Relaxed structures from a DFT study of gaseous MoO(acac)2; name: bis(acetylacetonato)oxomolybdenum

They can include metastable forms and fragments. An ion may have rearranged or come apart. Learned potentials proposed many of the starting structures.

The cation of MoO(acac)2 (10 C, 14 H, 1 Mo and 5 O atoms, charge +1, doublet), relaxed in ωB97X-D3(BJ):
30
pbc="F F F"
Mo 0.706 0.185 -0.385
O 2.104 0.553 -1.146
C 0.468 3.09 2.77
C 0.72 1.745 2.172
O 0.326 1.617 0.941
C 1.315 0.712 2.901
C 1.475 -0.585 2.406
C 2.019 -1.691 3.25
O 1.149 -0.935 1.199
H -0.609 3.312 2.706
H 0.8 3.149 3.814
H 0.992 3.85 2.169
H 1.609 0.91 3.931
H 2.257 -1.357 4.267
H 2.924 -2.091 2.767
H 1.282 -2.508 3.285
C -2.322 1.611 -3.079
C -1.468 0.587 -2.407
O -0.785 1.03 -1.396
C -1.437 -0.743 -2.835
C -0.727 -1.747 -2.17
C -0.799 -3.177 -2.595
O 0.025 -1.526 -1.135
H -3.011 2.043 -2.336
H -2.892 1.192 -3.917
H -1.679 2.43 -3.438
H -2.049 -1.024 -3.691
H 0.216 -3.523 -2.845
H -1.463 -3.322 -3.456
H -1.148 -3.785 -1.745

The anion of MoO(acac)2 (10 C, 14 H, 1 Mo and 5 O atoms, charge -1, quartet), relaxed in ωB97X-D3(BJ):
30
pbc="F F F"
Mo 0.616 0.162 -0.337
O 2.041 0.538 -1.116
C 0.503 3.121 2.778
C 0.696 1.743 2.213
O 0.238 1.606 0.956
C 1.282 0.695 2.925
C 1.461 -0.601 2.44
C 2.086 -1.706 3.243
O 1.074 -0.98 1.209
H -0.567 3.397 2.779
H 0.885 3.192 3.809
H 1.024 3.874 2.159
H 1.619 0.904 3.944
H 2.378 -1.359 4.247
H 2.983 -2.101 2.733
H 1.384 -2.553 3.354
C -2.312 1.647 -3.115
C -1.518 0.586 -2.407
O -0.849 1.039 -1.331
C -1.487 -0.749 -2.812
C -0.777 -1.765 -2.171
C -0.782 -3.195 -2.63
O -0.033 -1.554 -1.07
H -3.047 2.107 -2.43
H -2.851 1.235 -3.983
H -1.651 2.461 -3.466
H -2.071 -1.022 -3.696
H 0.244 -3.533 -2.866
H -1.409 -3.328 -3.526
H -1.161 -3.86 -1.833
